Relaxed structures from a DFT study of interstitial O at the (112)[1-10] symmetric tilt grain boundary in C11b MoSi2

They can include metastable forms and reference structures, such as a clean host or a free molecule. Learned potentials proposed many of the starting structures, and made any amorphous part.

A periodic cell (Mo56OSi112), relaxed in r2SCAN with the first 20 atoms held:
169
Lattice="9.056 0 0 4.528 9.0347 0 0 0 28.2001" pbc="T T T"
Mo 1.132 0.516 0
Mo 5.66 0.516 0
Mo 5.66 5.033 0
Mo 10.188 5.033 0
Si 3.396 4.014 1.13
Si 7.924 4.014 1.13
Si 7.924 8.532 1.13
Si 12.452 8.532 1.13
Si 5.66 2.734 1.343
Si 10.188 2.734 1.343
Si 5.66 7.251 1.343
Si 10.188 7.251 1.343
Si 5.66 2.734 26.857
Si 10.188 2.734 26.857
Si 5.66 7.251 26.857
Si 10.188 7.251 26.857
Si 3.396 4.014 27.07
Si 7.924 4.014 27.07
Si 7.924 8.532 27.07
Si 12.452 8.532 27.07
Mo 3.396 1.692 2.195
Mo 7.924 1.693 2.195
Mo 3.396 6.21 2.195
Mo 7.924 6.21 2.195
Si 1.132 0.557 2.737
Si 5.66 0.557 2.737
Si 5.66 5.075 2.737
Si 10.188 5.075 2.737
Si 3.396 3.956 3.547
Si 7.924 3.956 3.548
Si 7.924 8.472 3.549
Si 12.452 8.473 3.548
Mo 5.66 2.819 4.08
Mo 10.188 2.82 4.08
Mo 5.66 7.337 4.079
Mo 10.188 7.336 4.08
Si 3.396 1.7 4.731
Si 7.924 1.7 4.732
Si 3.396 6.218 4.731
Si 7.924 6.217 4.732
Si 1.133 0.549 5.395
Si 5.66 0.549 5.397
Si 5.66 5.068 5.397
Si 10.188 5.068 5.397
Mo 3.396 3.952 6.072
Mo 7.924 3.952 6.074
Mo 7.924 8.469 6.074
Mo 12.453 8.47 6.073
Si 5.661 2.83 6.685
Si 10.188 2.832 6.685
Si 5.661 7.348 6.685
Si 10.188 7.348 6.687
Si 3.399 1.683 7.372
Si 7.924 1.684 7.381
Si 3.395 6.2 7.379
Si 7.924 6.201 7.38
Mo 1.133 0.562 7.99
Mo 5.661 0.561 7.993
Mo 5.66 5.08 7.992
Mo 10.186 5.08 7.993
Si 3.397 3.963 8.665
Si 7.924 3.967 8.67
Si 7.928 8.482 8.674
Si 12.454 8.483 8.662
Si 5.672 2.816 9.326
Si 10.183 2.818 9.326
Si 5.66 7.327 9.328
Si 10.184 7.328 9.334
Mo 3.402 1.699 9.973
Mo 7.922 1.691 9.99
Mo 3.393 6.21 9.983
Mo 7.924 6.213 9.99
Si 1.185 0.559 10.509
Si 5.65 0.553 10.522
Si 5.659 5.078 10.526
Si 10.187 5.076 10.53
Si 3.383 3.969 11.333
Si 7.939 3.972 11.319
Si 12.416 8.438 11.287
Si 7.908 8.482 11.367
Mo 10.175 2.821 11.85
Mo 5.671 2.838 11.864
Mo 5.649 7.311 11.86
Mo 10.183 7.334 11.884
Si 3.489 1.812 12.661
Si 7.844 1.837 12.742
Si 3.383 6.279 12.749
Si 7.933 6.306 12.745
Si 0.73 0.476 12.839
Si 5.666 0.493 12.955
Si 5.664 5.02 12.964
Si 10.196 5.001 12.965
O 1.816 0.63 14.1
Mo 3.424 3.986 14.1
Mo 7.923 4.008 14.1
Mo 8.098 8.502 14.1
Mo 12.345 8.501 14.1
Si 5.666 0.493 15.244
Si 5.664 5.02 15.236
Si 10.196 5.001 15.235
Si 0.73 0.476 15.361
Si 3.489 1.812 15.538
Si 7.844 1.837 15.458
Si 3.383 6.279 15.451
Si 7.933 6.306 15.454
Mo 5.672 2.838 16.336
Mo 10.175 2.821 16.35
Mo 5.65 7.311 16.34
Mo 10.183 7.334 16.316
Si 7.908 8.482 16.833
Si 3.383 3.968 16.867
Si 7.939 3.972 16.881
Si 12.417 8.437 16.913
Si 1.185 0.559 17.691
Si 5.65 0.553 17.678
Si 5.659 5.078 17.674
Si 10.187 5.076 17.67
Mo 3.402 1.699 18.227
Mo 7.923 1.691 18.21
Mo 3.393 6.21 18.217
Mo 7.924 6.213 18.21
Si 5.673 2.816 18.873
Si 10.184 2.818 18.874
Si 5.661 7.327 18.872
Si 10.184 7.328 18.866
Si 3.397 3.963 19.535
Si 7.924 3.966 19.53
Si 7.928 8.482 19.526
Si 12.454 8.483 19.538
Mo 1.133 0.562 20.21
Mo 5.662 0.561 20.206
Mo 5.661 5.08 20.208
Mo 10.187 5.08 20.207
Si 3.399 1.683 20.828
Si 7.924 1.684 20.819
Si 3.395 6.2 20.821
Si 7.924 6.201 20.82
Si 5.661 2.83 21.515
Si 10.189 2.832 21.514
Si 5.661 7.348 21.515
Si 10.188 7.348 21.513
Mo 3.397 3.952 22.128
Mo 7.924 3.952 22.125
Mo 7.924 8.469 22.126
Mo 12.453 8.47 22.127
Si 1.133 0.549 22.805
Si 5.66 0.549 22.803
Si 5.66 5.068 22.803
Si 10.188 5.068 22.802
Si 3.396 1.7 23.469
Si 7.924 1.7 23.468
Si 3.396 6.218 23.469
Si 7.924 6.217 23.468
Mo 5.66 2.819 24.12
Mo 10.188 2.82 24.12
Mo 5.66 7.337 24.12
Mo 10.188 7.337 24.12
Si 3.396 3.956 24.653
Si 7.924 3.955 24.652
Si 7.924 8.472 24.651
Si 12.452 8.473 24.652
Si 1.132 0.557 25.463
Si 5.66 0.557 25.463
Si 5.66 5.075 25.462
Si 10.188 5.075 25.462
Mo 3.396 1.692 26.005
Mo 7.924 1.693 26.005
Mo 3.396 6.21 26.005
Mo 7.924 6.21 26.005

A slab (Mo56OSi112), relaxed in r2SCAN with the first 20 atoms held:
169
Lattice="9.056 0 0 4.528 9.0347 0 0 0 40.27" pbc="T T F"
Si 5.659 2.78 17.809
Si 10.187 2.78 17.809
Si 5.659 7.297 17.809
Si 10.187 7.297 17.809
Si 3.395 4.061 18.023
Si 7.923 4.061 18.023
Si 7.923 8.578 18.023
Si 12.451 8.578 18.023
Mo 1.131 0.563 19.155
Mo 5.659 0.563 19.155
Mo 5.659 5.081 19.155
Mo 10.187 5.081 19.155
Si 3.395 4.065 20.284
Si 7.923 4.065 20.284
Si 7.923 8.582 20.284
Si 12.451 8.582 20.284
Si 5.659 2.782 20.499
Si 10.187 2.782 20.499
Si 5.659 7.3 20.499
Si 10.187 7.3 20.499
O 9.116 1.911 5.755
Si 7.702 1.91 6.55
Si 3.429 2.112 6.505
Si 3.4 6.643 6.494
Si 7.934 6.563 6.534
Mo 10.194 2.749 7.245
Mo 5.63 2.859 7.307
Mo 5.672 7.311 7.295
Mo 10.189 7.332 7.287
Si 3.366 3.987 7.944
Si 7.897 3.996 7.891
Si 7.924 8.49 7.914
Si 12.456 8.514 7.906
Si 5.633 0.609 8.41
Si 5.661 5.128 8.449
Si 10.183 5.109 8.399
Si 1.165 0.575 8.472
Mo 3.389 1.735 9.193
Mo 7.928 1.736 9.162
Mo 7.929 6.245 9.2
Mo 3.39 6.257 9.189
Si 5.66 2.85 9.81
Si 10.186 2.852 9.81
Si 5.66 7.356 9.81
Si 10.189 7.365 9.8
Si 3.397 3.997 10.477
Si 7.921 3.997 10.459
Si 7.928 8.51 10.47
Si 12.449 8.515 10.463
Mo 1.131 0.599 11.127
Mo 5.663 0.605 11.125
Mo 5.657 5.119 11.139
Mo 10.188 5.117 11.128
Si 3.395 1.724 11.764
Si 7.926 1.719 11.762
Si 3.393 6.245 11.763
Si 7.926 6.241 11.768
Si 5.661 2.867 12.45
Si 10.187 2.869 12.447
Si 10.188 7.387 12.447
Si 5.659 7.387 12.451
Mo 3.395 3.996 13.074
Mo 7.924 3.996 13.07
Mo 7.924 8.514 13.073
Mo 12.451 8.514 13.073
Si 1.131 0.597 13.731
Si 5.659 0.597 13.726
Si 5.659 5.114 13.733
Si 10.188 5.115 13.729
Si 3.396 1.743 14.413
Si 7.923 1.743 14.411
Si 3.395 6.261 14.412
Si 7.924 6.26 14.412
Mo 5.66 2.866 15.064
Mo 10.187 2.866 15.062
Mo 5.66 7.384 15.065
Mo 10.187 7.383 15.064
Si 3.395 4.001 15.599
Si 7.923 4.001 15.598
Si 7.924 8.518 15.598
Si 12.451 8.518 15.598
Si 1.131 0.604 16.403
Si 5.659 0.604 16.402
Si 5.66 5.122 16.403
Si 10.187 5.122 16.401
Mo 3.395 1.738 16.955
Mo 7.923 1.738 16.954
Mo 3.395 6.256 16.954
Mo 7.923 6.255 16.955
Mo 3.395 1.741 21.355
Mo 7.923 1.741 21.355
Mo 3.395 6.258 21.355
Mo 7.923 6.258 21.355
Si 1.131 0.607 21.903
Si 5.659 0.607 21.903
Si 5.659 5.124 21.903
Si 10.187 5.124 21.903
Si 3.395 4.004 22.71
Si 7.923 4.004 22.71
Si 7.923 8.521 22.71
Si 12.451 8.521 22.71
Mo 5.659 2.869 23.245
Mo 10.187 2.869 23.245
Mo 5.659 7.386 23.245
Mo 10.187 7.386 23.245
Si 3.395 1.749 23.897
Si 7.923 1.749 23.897
Si 3.395 6.266 23.897
Si 7.923 6.266 23.897
Si 1.131 0.601 24.573
Si 5.659 0.601 24.573
Si 5.659 5.118 24.573
Si 10.187 5.118 24.573
Mo 3.395 4.002 25.239
Mo 7.923 4.002 25.239
Mo 7.923 8.519 25.239
Mo 12.451 8.519 25.239
Si 5.659 2.879 25.86
Si 10.186 2.879 25.86
Si 5.659 7.396 25.86
Si 10.187 7.396 25.86
Si 3.394 1.731 26.546
Si 7.923 1.731 26.546
Si 3.395 6.249 26.546
Si 7.923 6.249 26.546
Mo 1.131 0.612 27.176
Mo 5.659 0.612 27.176
Mo 5.659 5.129 27.176
Mo 10.187 5.129 27.176
Si 3.395 4.004 27.838
Si 7.923 4.004 27.838
Si 7.923 8.521 27.838
Si 12.451 8.521 27.838
Si 5.659 2.857 28.502
Si 10.187 2.857 28.502
Si 5.659 7.374 28.502
Si 10.187 7.374 28.502
Mo 3.395 1.735 29.139
Mo 7.923 1.735 29.139
Mo 3.395 6.252 29.139
Mo 7.923 6.252 29.139
Si 1.131 0.609 29.79
Si 5.659 0.609 29.79
Si 5.659 5.127 29.79
Si 10.187 5.127 29.79
Si 3.395 3.981 30.468
Si 7.923 3.981 30.468
Si 7.923 8.498 30.468
Si 12.451 8.498 30.468
Mo 5.659 2.866 31.075
Mo 10.187 2.866 31.075
Mo 5.659 7.383 31.075
Mo 10.187 7.383 31.075
Si 3.395 1.733 31.846
Si 7.923 1.733 31.846
Si 3.395 6.251 31.846
Si 7.923 6.251 31.846
Si 1.131 0.61 32.333
Si 5.659 0.61 32.333
Si 5.659 5.127 32.333
Si 10.187 5.127 32.333
Mo 3.395 3.945 32.977
Mo 7.923 3.945 32.977
Mo 7.923 8.462 32.977
Mo 12.451 8.462 32.977
Si 5.658 3.276 33.771
Si 10.186 3.276 33.771
Si 5.658 7.793 33.77
Si 10.186 7.793 33.77

A slab (Mo56OSi112), relaxed in r2SCAN with the first 20 atoms held:
169
Lattice="9.056 0 0 4.528 9.0347 0 0 0 40.27" pbc="T T F"
Si 5.659 2.78 17.809
Si 10.187 2.78 17.809
Si 5.659 7.297 17.809
Si 10.187 7.297 17.809
Si 3.395 4.061 18.023
Si 7.923 4.061 18.023
Si 7.923 8.578 18.023
Si 12.451 8.578 18.023
Mo 1.131 0.563 19.155
Mo 5.659 0.563 19.155
Mo 5.659 5.081 19.155
Mo 10.187 5.081 19.155
Si 3.395 4.065 20.284
Si 7.923 4.065 20.284
Si 7.923 8.582 20.284
Si 12.451 8.582 20.284
Si 5.659 2.782 20.499
Si 10.187 2.782 20.499
Si 5.659 7.3 20.499
Si 10.187 7.3 20.499
O 3.397 0.413 6.024
Si 3.397 2.012 6.527
Si 7.925 2.172 6.476
Si 3.396 6.632 6.513
Si 7.924 6.413 6.649
Mo 5.646 2.829 7.313
Mo 10.203 2.829 7.313
Mo 5.662 7.302 7.288
Mo 10.187 7.302 7.288
Si 7.924 8.631 7.545
Si 3.396 3.984 7.938
Si 7.924 3.999 7.923
Si 12.452 8.508 7.918
Si 5.644 5.107 8.432
Si 10.204 5.107 8.432
Si 1.165 0.567 8.462
Si 5.628 0.567 8.462
Mo 3.396 1.728 9.203
Mo 7.924 1.729 9.178
Mo 7.924 6.208 9.22
Mo 3.396 6.252 9.2
Si 5.661 2.849 9.807
Si 10.186 2.849 9.807
Si 5.677 7.351 9.796
Si 10.171 7.351 9.796
Si 7.924 8.507 10.423
Si 3.396 3.998 10.472
Si 7.924 4.004 10.463
Si 12.452 8.505 10.464
Mo 1.13 0.598 11.12
Mo 5.661 0.598 11.12
Mo 5.653 5.116 11.149
Mo 10.194 5.116 11.149
Si 3.396 1.718 11.759
Si 7.923 1.725 11.752
Si 3.396 6.242 11.767
Si 7.924 6.237 11.776
Si 5.66 2.866 12.447
Si 10.187 2.866 12.447
Si 5.661 7.385 12.443
Si 10.186 7.385 12.443
Mo 3.396 3.99 13.078
Mo 7.923 3.99 13.078
Mo 7.923 8.513 13.069
Mo 12.451 8.515 13.074
Si 1.132 0.594 13.731
Si 5.659 0.594 13.731
Si 5.66 5.115 13.73
Si 10.187 5.115 13.73
Si 3.395 1.741 14.41
Si 7.923 1.742 14.409
Si 3.395 6.26 14.412
Si 7.923 6.26 14.413
Mo 5.659 2.864 15.066
Mo 10.188 2.864 15.066
Mo 5.659 7.383 15.067
Mo 10.187 7.383 15.068
Si 3.395 4 15.599
Si 7.923 4 15.599
Si 7.923 8.518 15.596
Si 12.451 8.518 15.598
Si 1.131 0.604 16.402
Si 5.659 0.604 16.402
Si 5.659 5.121 16.402
Si 10.187 5.121 16.402
Mo 3.395 1.739 16.956
Mo 7.923 1.739 16.956
Mo 3.395 6.256 16.956
Mo 7.923 6.256 16.957
Mo 3.395 1.741 21.355
Mo 7.923 1.741 21.355
Mo 3.395 6.258 21.355
Mo 7.923 6.258 21.355
Si 1.131 0.607 21.902
Si 5.659 0.607 21.902
Si 5.659 5.124 21.902
Si 10.187 5.124 21.902
Si 3.395 4.004 22.709
Si 7.923 4.004 22.709
Si 7.923 8.521 22.709
Si 12.451 8.521 22.709
Mo 5.659 2.869 23.245
Mo 10.187 2.869 23.245
Mo 5.659 7.386 23.245
Mo 10.187 7.386 23.245
Si 3.395 1.748 23.897
Si 7.923 1.748 23.897
Si 3.395 6.266 23.897
Si 7.923 6.266 23.897
Si 1.131 0.6 24.573
Si 5.659 0.6 24.573
Si 5.659 5.118 24.573
Si 10.187 5.118 24.573
Mo 3.395 4.002 25.239
Mo 7.923 4.002 25.239
Mo 7.923 8.519 25.239
Mo 12.451 8.519 25.239
Si 5.659 2.879 25.86
Si 10.187 2.879 25.86
Si 5.659 7.396 25.86
Si 10.187 7.396 25.86
Si 3.395 1.731 26.545
Si 7.923 1.731 26.545
Si 3.395 6.248 26.545
Si 7.923 6.248 26.545
Mo 1.131 0.612 27.176
Mo 5.659 0.612 27.176
Mo 5.659 5.129 27.176
Mo 10.187 5.129 27.176
Si 3.395 4.004 27.838
Si 7.923 4.004 27.838
Si 7.923 8.521 27.838
Si 12.451 8.521 27.838
Si 5.659 2.856 28.502
Si 10.187 2.856 28.502
Si 5.659 7.374 28.502
Si 10.187 7.374 28.502
Mo 3.395 1.735 29.139
Mo 7.923 1.735 29.139
Mo 3.395 6.252 29.139
Mo 7.923 6.252 29.139
Si 1.131 0.609 29.79
Si 5.659 0.609 29.79
Si 5.659 5.126 29.79
Si 10.187 5.126 29.79
Si 3.395 3.981 30.467
Si 7.923 3.981 30.467
Si 7.923 8.498 30.467
Si 12.451 8.498 30.467
Mo 5.659 2.866 31.075
Mo 10.187 2.866 31.075
Mo 5.659 7.383 31.075
Mo 10.187 7.383 31.075
Si 3.395 1.733 31.845
Si 7.923 1.733 31.845
Si 3.395 6.25 31.845
Si 7.923 6.25 31.845
Si 1.131 0.61 32.333
Si 5.659 0.61 32.333
Si 5.659 5.127 32.333
Si 10.187 5.127 32.333
Mo 3.395 3.945 32.977
Mo 7.923 3.945 32.977
Mo 7.923 8.462 32.977
Mo 12.451 8.462 32.977
Si 5.659 3.276 33.77
Si 10.187 3.276 33.77
Si 5.659 7.793 33.77
Si 10.187 7.793 33.77

A slab (Mo56OSi112), relaxed in r2SCAN with the first 20 atoms held:
169
Lattice="9.056 0 0 4.528 9.0347 0 0 0 40.27" pbc="T T F"
Si 5.659 2.78 17.809
Si 10.187 2.78 17.809
Si 5.659 7.297 17.809
Si 10.187 7.297 17.809
Si 3.395 4.061 18.023
Si 7.923 4.061 18.023
Si 7.923 8.578 18.023
Si 12.451 8.578 18.023
Mo 1.131 0.563 19.155
Mo 5.659 0.563 19.155
Mo 5.659 5.081 19.155
Mo 10.187 5.081 19.155
Si 3.395 4.065 20.284
Si 7.923 4.065 20.284
Si 7.923 8.582 20.284
Si 12.451 8.582 20.284
Si 5.659 2.782 20.499
Si 10.187 2.782 20.499
Si 5.659 7.3 20.499
Si 10.187 7.3 20.499
O 3.969 3.773 6.333
Si 3.335 2.032 6.426
Si 3.4 6.726 6.455
Si 7.908 6.665 6.486
Si 7.828 2.044 6.564
Mo 5.615 2.825 7.284
Mo 10.102 2.77 7.301
Mo 10.18 7.333 7.285
Mo 5.656 7.351 7.311
Si 3.234 4.037 7.892
Si 7.891 3.97 7.934
Si 7.933 8.506 7.94
Si 12.448 8.522 7.941
Si 1.132 0.586 8.442
Si 5.66 0.603 8.412
Si 10.132 5.117 8.405
Si 5.67 5.13 8.475
Mo 7.915 1.724 9.21
Mo 3.401 1.759 9.176
Mo 3.394 6.233 9.175
Mo 7.915 6.251 9.194
Si 5.652 2.846 9.804
Si 10.177 2.843 9.805
Si 5.652 7.371 9.813
Si 10.188 7.367 9.795
Si 3.406 3.993 10.476
Si 7.918 3.989 10.477
Si 7.919 8.514 10.474
Si 12.443 8.51 10.475
Mo 1.129 0.6 11.137
Mo 5.65 0.602 11.128
Mo 5.658 5.121 11.135
Mo 10.183 5.12 11.123
Si 3.389 1.727 11.754
Si 7.919 1.724 11.773
Si 3.389 6.244 11.757
Si 7.923 6.245 11.764
Si 5.655 2.868 12.448
Si 10.184 2.87 12.447
Si 10.183 7.387 12.445
Si 5.657 7.386 12.451
Mo 3.39 3.998 13.07
Mo 7.92 3.998 13.075
Mo 7.921 8.514 13.075
Mo 12.448 8.513 13.072
Si 1.13 0.599 13.731
Si 5.655 0.598 13.728
Si 5.656 5.115 13.733
Si 10.184 5.116 13.727
Si 3.393 1.744 14.41
Si 7.92 1.743 14.414
Si 3.392 6.26 14.411
Si 7.921 6.262 14.412
Mo 5.657 2.867 15.063
Mo 10.185 2.867 15.064
Mo 5.656 7.384 15.065
Mo 10.186 7.383 15.063
Si 3.393 4.001 15.598
Si 7.921 4.002 15.599
Si 7.922 8.519 15.598
Si 12.448 8.518 15.598
Si 1.13 0.605 16.403
Si 5.658 0.604 16.402
Si 5.658 5.122 16.403
Si 10.186 5.122 16.402
Mo 3.394 1.739 16.954
Mo 7.922 1.739 16.955
Mo 3.394 6.256 16.954
Mo 7.922 6.256 16.955
Mo 3.395 1.742 21.355
Mo 7.923 1.742 21.355
Mo 3.395 6.259 21.355
Mo 7.923 6.259 21.355
Si 1.131 0.607 21.903
Si 5.659 0.607 21.903
Si 5.659 5.125 21.903
Si 10.187 5.125 21.903
Si 3.395 4.005 22.71
Si 7.923 4.005 22.71
Si 7.923 8.522 22.71
Si 12.451 8.522 22.71
Mo 5.659 2.87 23.245
Mo 10.187 2.87 23.245
Mo 5.659 7.387 23.245
Mo 10.187 7.387 23.245
Si 3.395 1.75 23.897
Si 7.923 1.75 23.897
Si 3.395 6.267 23.897
Si 7.923 6.267 23.897
Si 1.131 0.602 24.573
Si 5.659 0.602 24.573
Si 5.659 5.119 24.573
Si 10.187 5.119 24.573
Mo 3.395 4.003 25.239
Mo 7.923 4.003 25.239
Mo 7.923 8.521 25.239
Mo 12.451 8.521 25.239
Si 5.659 2.88 25.86
Si 10.187 2.88 25.86
Si 5.659 7.398 25.86
Si 10.187 7.398 25.86
Si 3.395 1.733 26.545
Si 7.923 1.733 26.545
Si 3.395 6.25 26.545
Si 7.923 6.25 26.545
Mo 1.131 0.613 27.175
Mo 5.659 0.613 27.175
Mo 5.659 5.131 27.175
Mo 10.187 5.131 27.175
Si 3.395 4.006 27.838
Si 7.923 4.006 27.838
Si 7.923 8.523 27.838
Si 12.451 8.523 27.838
Si 5.659 2.859 28.501
Si 10.186 2.859 28.501
Si 5.659 7.376 28.501
Si 10.187 7.376 28.501
Mo 3.395 1.737 29.139
Mo 7.923 1.737 29.139
Mo 3.395 6.255 29.139
Mo 7.923 6.255 29.139
Si 1.131 0.612 29.79
Si 5.659 0.612 29.79
Si 5.659 5.129 29.79
Si 10.187 5.129 29.79
Si 3.395 3.983 30.467
Si 7.923 3.983 30.467
Si 7.923 8.501 30.467
Si 12.451 8.501 30.467
Mo 5.659 2.869 31.074
Mo 10.186 2.869 31.074
Mo 5.659 7.386 31.074
Mo 10.187 7.386 31.074
Si 3.394 1.736 31.845
Si 7.922 1.736 31.845
Si 3.394 6.253 31.845
Si 7.922 6.253 31.845
Si 1.131 0.612 32.333
Si 5.659 0.612 32.333
Si 5.659 5.13 32.333
Si 10.187 5.13 32.333
Mo 3.395 3.947 32.976
Mo 7.923 3.947 32.976
Mo 7.923 8.465 32.976
Mo 12.451 8.465 32.976
Si 5.658 3.278 33.77
Si 10.186 3.278 33.77
Si 5.658 7.796 33.77
Si 10.186 7.796 33.77

A slab (Mo56OSi112), relaxed in r2SCAN with the first 20 atoms held:
169
Lattice="9.056 0 0 4.528 9.0347 0 0 0 40.27" pbc="T T F"
Si 5.659 2.78 17.809
Si 10.187 2.78 17.809
Si 5.659 7.297 17.809
Si 10.187 7.297 17.809
Si 3.395 4.061 18.023
Si 7.923 4.061 18.023
Si 7.923 8.578 18.023
Si 12.451 8.578 18.023
Mo 1.131 0.563 19.155
Mo 5.659 0.563 19.155
Mo 5.659 5.081 19.155
Mo 10.187 5.081 19.155
Si 3.395 4.065 20.284
Si 7.923 4.065 20.284
Si 7.923 8.582 20.284
Si 12.451 8.582 20.284
Si 5.659 2.782 20.499
Si 10.187 2.782 20.499
Si 5.659 7.3 20.499
Si 10.187 7.3 20.499
Si 3.393 2.138 6.499
Si 7.921 2.138 6.499
Si 3.393 6.655 6.499
Si 7.921 6.655 6.499
Mo 5.658 2.809 7.292
Mo 10.186 2.809 7.292
Mo 5.658 7.326 7.292
Mo 10.186 7.326 7.292
Si 3.394 3.993 7.931
Si 7.922 3.993 7.931
Si 7.922 8.511 7.931
Si 12.45 8.511 7.931
Si 1.13 0.597 8.425
Si 5.658 0.597 8.425
Si 5.658 5.114 8.425
Si 10.186 5.114 8.425
Mo 3.394 1.732 9.191
Mo 7.922 1.732 9.191
Mo 3.394 6.249 9.191
Mo 7.922 6.249 9.191
Si 5.658 2.846 9.805
Si 10.186 2.846 9.805
Si 5.658 7.363 9.805
Si 10.186 7.363 9.805
Si 3.394 3.993 10.471
Si 7.922 3.993 10.471
Si 7.922 8.511 10.471
Si 12.45 8.511 10.471
Mo 1.13 0.601 11.131
Mo 5.658 0.601 11.131
Mo 5.658 5.118 11.131
Mo 10.186 5.118 11.131
Si 3.394 1.725 11.763
Si 7.922 1.725 11.763
Si 3.394 6.242 11.763
Si 7.922 6.242 11.763
Si 5.658 2.868 12.448
Si 10.186 2.868 12.448
Si 5.658 7.385 12.448
Si 10.186 7.385 12.448
Mo 3.394 3.997 13.074
Mo 7.922 3.997 13.074
Mo 7.922 8.514 13.074
Mo 12.45 8.514 13.074
Si 1.13 0.598 13.729
Si 5.658 0.598 13.729
Si 5.658 5.115 13.729
Si 10.186 5.115 13.729
Si 3.394 1.743 14.412
Si 7.922 1.743 14.412
Si 3.394 6.26 14.412
Si 7.922 6.26 14.412
Mo 5.658 2.866 15.064
Mo 10.186 2.866 15.064
Mo 5.658 7.384 15.064
Mo 10.186 7.384 15.064
Si 3.394 4.001 15.598
Si 7.922 4.001 15.598
Si 7.922 8.519 15.598
Si 12.45 8.519 15.598
Si 1.131 0.605 16.402
Si 5.659 0.605 16.402
Si 5.658 5.122 16.402
Si 10.186 5.122 16.402
Mo 3.395 1.738 16.955
Mo 7.923 1.738 16.955
Mo 3.395 6.256 16.955
Mo 7.923 6.256 16.955
Mo 3.396 1.741 21.355
Mo 7.923 1.741 21.355
Mo 3.396 6.259 21.355
Mo 7.923 6.258 21.355
Si 1.132 0.607 21.903
Si 5.66 0.607 21.902
Si 5.66 5.124 21.902
Si 10.188 5.124 21.902
Si 3.396 4.004 22.709
Si 7.924 4.004 22.71
Si 7.924 8.521 22.709
Si 12.452 8.522 22.71
Mo 5.66 2.869 23.245
Mo 10.188 2.869 23.245
Mo 5.66 7.386 23.246
Mo 10.188 7.387 23.245
Si 3.396 1.749 23.896
Si 7.924 1.749 23.897
Si 3.396 6.266 23.896
Si 7.924 6.266 23.897
Si 1.132 0.6 24.572
Si 5.66 0.601 24.572
Si 5.66 5.118 24.573
Si 10.188 5.118 24.573
Mo 3.395 4.002 25.238
Mo 7.925 4.002 25.24
Mo 7.924 8.52 25.24
Mo 12.453 8.52 25.239
Si 5.66 2.88 25.859
Si 10.188 2.879 25.861
Si 5.66 7.398 25.862
Si 10.188 7.396 25.857
Si 3.397 1.732 26.541
Si 7.924 1.732 26.547
Si 7.923 6.249 26.547
Si 3.398 6.25 26.544
Mo 1.131 0.613 27.179
Mo 5.66 0.613 27.174
Mo 5.662 5.129 27.174
Mo 10.189 5.128 27.177
Si 3.398 4.005 27.834
Si 7.924 4.006 27.841
Si 7.924 8.522 27.838
Si 12.453 8.524 27.839
Si 5.664 2.86 28.5
Si 10.186 2.858 28.507
Si 5.658 7.376 28.511
Si 10.188 7.373 28.491
Mo 3.399 1.738 29.134
Mo 7.925 1.737 29.146
Mo 3.398 6.252 29.133
Mo 7.919 6.253 29.142
Si 1.148 0.61 29.784
Si 5.66 0.605 29.782
Si 5.66 5.13 29.786
Si 10.185 5.126 29.785
Si 3.394 3.989 30.459
Si 7.93 3.985 30.477
Si 7.921 8.499 30.469
Si 12.446 8.496 30.467
Mo 5.657 2.868 31.07
Mo 10.192 2.851 31.09
Mo 5.67 7.411 31.09
Mo 10.184 7.376 31.055
Si 3.411 1.749 31.794
Si 3.401 6.24 31.828
Si 7.874 1.736 31.864
Si 7.929 6.256 31.858
Si 5.633 0.588 32.328
Si 5.674 5.123 32.323
Si 10.19 5.139 32.321
Si 0.976 0.655 32.372
Mo 3.399 3.97 32.957
Mo 7.923 3.951 32.983
Mo 12.371 8.424 32.968
Mo 7.884 8.479 32.985
Si 10.098 7.7 33.703
Si 5.65 3.285 33.782
Si 10.198 3.347 33.813
Si 5.604 7.686 33.843
O 1.707 0.394 33.933
